Relaxed structures from a DFT study of Ti(N(CH3)2)2Cp adsorbed on Al-terminated Al3Ti(110)

They can include metastable forms and reference structures, such as a clean host or a free molecule. Learned potentials proposed many of the starting structures, and made any amorphous part.

A slab (Al88C9H17N2Ti25, net moment 0.4 μB), relaxed in rev-vdW-DF2 with the first 64 atoms held:
141
Lattice="13.8447 0 0 -3.1364 13.4847 0 0 0 25" pbc="T T F"
Al 2.4 0.843 6
Al 9.322 0.843 6
Al 0.277 2.528 6
Al 7.2 2.528 6
Al 5.077 4.214 6
Al 11.999 4.214 6
Al 2.954 5.9 6
Al 9.877 5.9 6
Al 0.832 7.585 6
Al 7.754 7.585 6
Al -1.291 9.271 6
Al 5.631 9.271 6
Al 3.509 10.956 6
Al 10.431 10.956 6
Al 1.386 12.642 6
Al 8.309 12.642 6
Al 0 0 7.355
Ti 6.922 0 7.355
Al 4.8 1.686 7.355
Ti 11.722 1.686 7.355
Ti 2.677 3.371 7.355
Al 9.599 3.371 7.355
Al 0.554 5.057 7.355
Ti 7.477 5.057 7.355
Ti -1.568 6.742 7.355
Al 5.354 6.742 7.355
Ti 3.232 8.428 7.355
Al 10.154 8.428 7.355
Al 1.109 10.114 7.355
Ti 8.031 10.114 7.355
Ti -1.014 11.799 7.355
Al 5.909 11.799 7.355
Al 2.4 0.843 8.71
Al 9.322 0.843 8.71
Al 0.277 2.528 8.71
Al 7.2 2.528 8.71
Al 5.077 4.214 8.71
Al 11.999 4.214 8.71
Al 2.954 5.9 8.71
Al 9.877 5.9 8.71
Al 0.832 7.585 8.71
Al 7.754 7.585 8.71
Al -1.291 9.271 8.71
Al 5.631 9.271 8.71
Al 3.509 10.956 8.71
Al 10.431 10.956 8.71
Al 1.386 12.642 8.71
Al 8.309 12.642 8.71
Ti 0 0 10.066
Al 6.922 0 10.066
Ti 4.8 1.686 10.066
Al 11.722 1.686 10.066
Al 2.677 3.371 10.066
Ti 9.599 3.371 10.066
Ti 0.554 5.057 10.066
Al 7.477 5.057 10.066
Al -1.568 6.742 10.066
Ti 5.354 6.742 10.066
Al 3.232 8.428 10.066
Ti 10.154 8.428 10.066
Ti 1.109 10.114 10.066
Al 8.031 10.114 10.066
Al -1.014 11.799 10.066
Ti 5.909 11.799 10.066
Al 2.397 0.847 11.415
Al 9.323 0.835 11.415
Al 0.281 2.533 11.415
Al 7.204 2.522 11.414
Al 5.08 4.211 11.374
Al 12.007 4.215 11.415
Al 2.957 5.908 11.449
Al 9.883 5.897 11.414
Al 0.834 7.591 11.396
Al 7.758 7.583 11.373
Al -1.297 9.272 11.401
Al 5.624 9.266 11.449
Al 3.504 10.952 11.397
Al 10.426 10.959 11.415
Al 1.384 12.648 11.4
Al 8.305 12.637 11.415
Ti 11.727 1.681 12.783
Ti 2.702 3.386 12.78
Ti 7.494 5.043 12.77
Ti -1.555 6.75 12.783
Ti 3.205 8.448 12.833
Ti 8.022 10.086 12.78
Ti -1.028 11.811 12.78
Ti 3.782 13.47 12.784
Al 4.8 1.671 12.945
Al 10.169 8.432 12.945
Al 1.069 10.146 12.872
Al 13.84 0.003 12.975
Al 9.614 3.36 12.965
Al 0.603 5.1 12.991
Al 5.365 6.733 12.96
Al 5.878 11.742 12.993
Al 5.115 4.168 13.984
Al 7.808 7.559 13.981
Al 0.83 7.657 14.015
Al -1.316 9.286 14.037
Al 3.441 10.941 14.017
Al 1.367 12.664 14.036
Al 9.329 0.824 14.059
Al 2.397 0.865 14.061
Al 0.296 2.546 14.06
Al 7.22 2.505 14.061
Al 12.019 4.212 14.059
Al 9.905 5.885 14.061
Al 10.409 10.955 14.061
Al 8.296 12.62 14.06
Al 3.021 5.928 14.231
Al 5.617 9.196 14.229
Ti 3.229 8.428 15.905
H 0.809 10.375 15.874
H 0.918 5.965 16.212
N 3.05 6.173 16.186
N 5.388 9.092 16.184
H 5.141 11.219 16.23
H 5.12 5.722 16.418
H 6.264 7.161 16.386
H 1.823 4.474 16.548
C 1.44 9.867 16.602
H 6.79 10.646 16.561
C 1.808 5.567 16.719
C 5.719 10.428 16.73
C 4.161 5.536 16.914
C 6.247 8.131 16.897
H 7.29 8.499 16.936
H 4.02 4.439 16.951
H 0.331 7.963 16.96
H 3.062 11.356 16.967
C 1.194 8.59 17.169
C 2.633 10.378 17.172
H 1.702 5.733 17.805
H 5.535 10.486 17.816
H 5.904 7.978 17.938
H 4.223 5.903 17.957
C 2.237 8.319 18.096
C 3.12 9.416 18.098
H 2.342 7.428 18.709
H 4.011 9.501 18.713

A slab (Al88C9H17N2Ti25, net moment 0.5 μB), relaxed in rev-vdW-DF2 with the first 64 atoms held:
141
Lattice="13.8447 0 0 -3.1364 13.4847 0 0 0 25" pbc="T T F"
Al 2.4 0.843 6
Al 9.322 0.843 6
Al 0.277 2.528 6
Al 7.2 2.528 6
Al 5.077 4.214 6
Al 11.999 4.214 6
Al 2.954 5.9 6
Al 9.877 5.9 6
Al 0.832 7.585 6
Al 7.754 7.585 6
Al -1.291 9.271 6
Al 5.631 9.271 6
Al 3.509 10.956 6
Al 10.431 10.956 6
Al 1.386 12.642 6
Al 8.309 12.642 6
Al 0 0 7.355
Ti 6.922 0 7.355
Al 4.8 1.686 7.355
Ti 11.722 1.686 7.355
Ti 2.677 3.371 7.355
Al 9.599 3.371 7.355
Al 0.554 5.057 7.355
Ti 7.477 5.057 7.355
Ti -1.568 6.742 7.355
Al 5.354 6.742 7.355
Ti 3.232 8.428 7.355
Al 10.154 8.428 7.355
Al 1.109 10.114 7.355
Ti 8.031 10.114 7.355
Ti -1.014 11.799 7.355
Al 5.909 11.799 7.355
Al 2.4 0.843 8.71
Al 9.322 0.843 8.71
Al 0.277 2.528 8.71
Al 7.2 2.528 8.71
Al 5.077 4.214 8.71
Al 11.999 4.214 8.71
Al 2.954 5.9 8.71
Al 9.877 5.9 8.71
Al 0.832 7.585 8.71
Al 7.754 7.585 8.71
Al -1.291 9.271 8.71
Al 5.631 9.271 8.71
Al 3.509 10.956 8.71
Al 10.431 10.956 8.71
Al 1.386 12.642 8.71
Al 8.309 12.642 8.71
Ti 0 0 10.066
Al 6.922 0 10.066
Ti 4.8 1.686 10.066
Al 11.722 1.686 10.066
Al 2.677 3.371 10.066
Ti 9.599 3.371 10.066
Ti 0.554 5.057 10.066
Al 7.477 5.057 10.066
Al -1.568 6.742 10.066
Ti 5.354 6.742 10.066
Al 3.232 8.428 10.066
Ti 10.154 8.428 10.066
Ti 1.109 10.114 10.066
Al 8.031 10.114 10.066
Al -1.014 11.799 10.066
Ti 5.909 11.799 10.066
Al 2.394 0.845 11.35
Al 5.635 9.266 11.349
Al 9.316 0.84 11.406
Al 0.268 2.53 11.413
Al 7.198 2.521 11.406
Al 5.077 4.214 11.409
Al 11.994 4.214 11.415
Al 2.953 5.904 11.416
Al 9.878 5.895 11.415
Al 0.838 7.596 11.418
Al 7.757 7.577 11.413
Al -1.282 9.279 11.418
Al 3.517 10.964 11.443
Al 10.436 10.956 11.416
Al 8.308 12.642 11.409
Al 1.391 12.652 11.444
Ti 11.702 1.675 12.792
Ti 2.657 3.386 12.764
Ti 7.471 5.035 12.792
Ti -1.562 6.75 12.78
Ti 3.257 8.446 12.786
Ti 8.05 10.097 12.764
Ti -1.002 11.828 12.786
Ti 3.781 13.477 12.836
Al 4.748 1.681 12.887
Al 5.345 6.704 12.945
Al 5.916 11.747 12.889
Al 10.673 13.468 12.946
Al 9.573 3.337 12.997
Al 0.547 5.072 12.967
Al 10.17 8.424 12.967
Al 1.18 10.204 13.086
Al 2.317 0.876 13.938
Al 5.683 9.197 13.938
Al 9.3 0.774 14.034
Al 7.138 2.491 14.034
Al 0.243 2.548 14.055
Al 5.054 4.218 14.053
Al 11.987 4.22 14.06
Al 2.945 5.915 14.066
Al 9.885 5.889 14.06
Al 0.846 7.611 14.06
Al 7.781 7.555 14.055
Al -1.269 9.29 14.061
Al 10.449 10.95 14.066
Al 8.318 12.62 14.054
Al 3.623 10.982 14.237
Al 1.389 12.761 14.239
H 4.517 1.896 15.903
H 6.176 11.549 15.915
Ti 3.688 13.353 15.97
N 4.084 11.193 16.174
N 1.492 13.262 16.176
H 2.966 1.111 16.304
H 5.75 9.861 16.308
H 8.833 2.369 16.351
C 4.059 1.097 16.503
C 5.493 10.925 16.508
H 2.275 10.136 16.596
H 0.851 11.27 16.61
C 8.249 1.644 16.917
H 3.753 9.276 17.021
C 3.279 10.274 17.008
C 0.772 12.283 17.018
H -0.305 12.529 17.035
H 6.308 2.71 17.211
H 6.57 13.464 17.221
C 8.721 0.398 17.407
C 6.929 1.838 17.401
H 4.174 1.335 17.574
H 5.693 11.085 17.581
H 3.196 10.63 18.051
H 1.142 12.283 18.059
C 6.602 0.725 18.22
C 4.565 13.327 18.223
H 5.676 0.575 18.766
H 4.617 12.391 18.772

A slab (Al88C9H17N2Ti25, net moment 0.2 μB), relaxed in rev-vdW-DF2 with the first 64 atoms held:
141
Lattice="13.8447 0 0 -3.1364 13.4847 0 0 0 25" pbc="T T F"
Al 2.4 0.843 6
Al 9.322 0.843 6
Al 0.277 2.528 6
Al 7.2 2.528 6
Al 5.077 4.214 6
Al 11.999 4.214 6
Al 2.954 5.9 6
Al 9.877 5.9 6
Al 0.832 7.585 6
Al 7.754 7.585 6
Al -1.291 9.271 6
Al 5.631 9.271 6
Al 3.509 10.956 6
Al 10.431 10.956 6
Al 1.386 12.642 6
Al 8.309 12.642 6
Al 0 0 7.355
Ti 6.922 0 7.355
Al 4.8 1.686 7.355
Ti 11.722 1.686 7.355
Ti 2.677 3.371 7.355
Al 9.599 3.371 7.355
Al 0.554 5.057 7.355
Ti 7.477 5.057 7.355
Ti -1.568 6.742 7.355
Al 5.354 6.742 7.355
Ti 3.232 8.428 7.355
Al 10.154 8.428 7.355
Al 1.109 10.114 7.355
Ti 8.031 10.114 7.355
Ti -1.014 11.799 7.355
Al 5.909 11.799 7.355
Al 2.4 0.843 8.71
Al 9.322 0.843 8.71
Al 0.277 2.528 8.71
Al 7.2 2.528 8.71
Al 5.077 4.214 8.71
Al 11.999 4.214 8.71
Al 2.954 5.9 8.71
Al 9.877 5.9 8.71
Al 0.832 7.585 8.71
Al 7.754 7.585 8.71
Al -1.291 9.271 8.71
Al 5.631 9.271 8.71
Al 3.509 10.956 8.71
Al 10.431 10.956 8.71
Al 1.386 12.642 8.71
Al 8.309 12.642 8.71
Ti 0 0 10.066
Al 6.922 0 10.066
Ti 4.8 1.686 10.066
Al 11.722 1.686 10.066
Al 2.677 3.371 10.066
Ti 9.599 3.371 10.066
Ti 0.554 5.057 10.066
Al 7.477 5.057 10.066
Al -1.568 6.742 10.066
Ti 5.354 6.742 10.066
Al 3.232 8.428 10.066
Ti 10.154 8.428 10.066
Ti 1.109 10.114 10.066
Al 8.031 10.114 10.066
Al -1.014 11.799 10.066
Ti 5.909 11.799 10.066
Al 9.318 0.843 11.413
Al 2.39 0.852 11.393
Al 0.273 2.534 11.418
Al 7.205 2.525 11.412
Al 5.083 4.212 11.415
Al 11.998 4.218 11.413
Al 2.961 5.897 11.371
Al 9.881 5.896 11.412
Al 0.834 7.584 11.45
Al 7.758 7.58 11.415
Al -1.298 9.276 11.398
Al 5.636 9.264 11.371
Al 3.51 10.954 11.449
Al 10.42 10.964 11.393
Al 1.379 12.648 11.398
Al 8.302 12.645 11.418
Ti 6.91 0 12.765
Ti 11.72 1.688 12.788
Ti 2.679 3.377 12.772
Ti 7.487 5.049 12.778
Ti -1.571 6.755 12.765
Ti 3.252 8.412 12.761
Ti 8.026 10.111 12.772
Ti -1.025 11.809 12.774
Al 5.376 6.726 12.947
Al 1.123 10.103 12.918
Al 13.84 0.004 12.971
Al 4.809 1.702 12.963
Al 9.601 3.37 12.968
Al 0.556 5.079 12.991
Al 10.141 8.416 12.963
Al 5.888 11.794 12.991
Al 2.402 0.886 14.02
Al 2.999 5.89 13.977
Al 5.652 9.23 13.976
Al -1.286 9.297 14.015
Al 10.391 10.945 14.021
Al 1.362 12.632 14.016
Al 9.313 0.838 14.06
Al 0.271 2.53 14.066
Al 7.203 2.521 14.059
Al 5.094 4.209 14.064
Al 12.002 4.226 14.06
Al 9.885 5.898 14.058
Al 7.763 7.57 14.064
Al 8.307 12.649 14.066
Al 0.877 7.623 14.227
Al 3.484 10.904 14.225
Ti 1.059 10.157 15.858
H -1.381 12.102 15.93
H -1.243 7.597 16.228
N 0.881 7.837 16.167
N 3.28 10.852 16.165
H 3.047 12.976 16.219
H 2.96 7.456 16.394
H 4.11 8.909 16.393
H -0.313 6.136 16.604
C -0.733 11.586 16.633
H 4.674 12.39 16.611
C -0.342 7.234 16.74
C 3.595 12.178 16.738
C 2.012 7.262 16.911
C 4.093 9.876 16.908
H 1.901 6.163 16.995
H -1.811 9.659 16.959
H 5.141 10.226 16.986
H 0.906 13.064 16.962
C -0.948 10.289 17.159
C 0.483 12.083 17.16
H -0.437 7.428 17.822
H 3.375 12.231 17.818
H 2.074 7.668 17.939
H 3.714 9.729 17.938
C 0.13 9.995 18.04
C 1.009 11.096 18.041
H 0.259 9.092 18.628
H 1.917 11.17 18.63
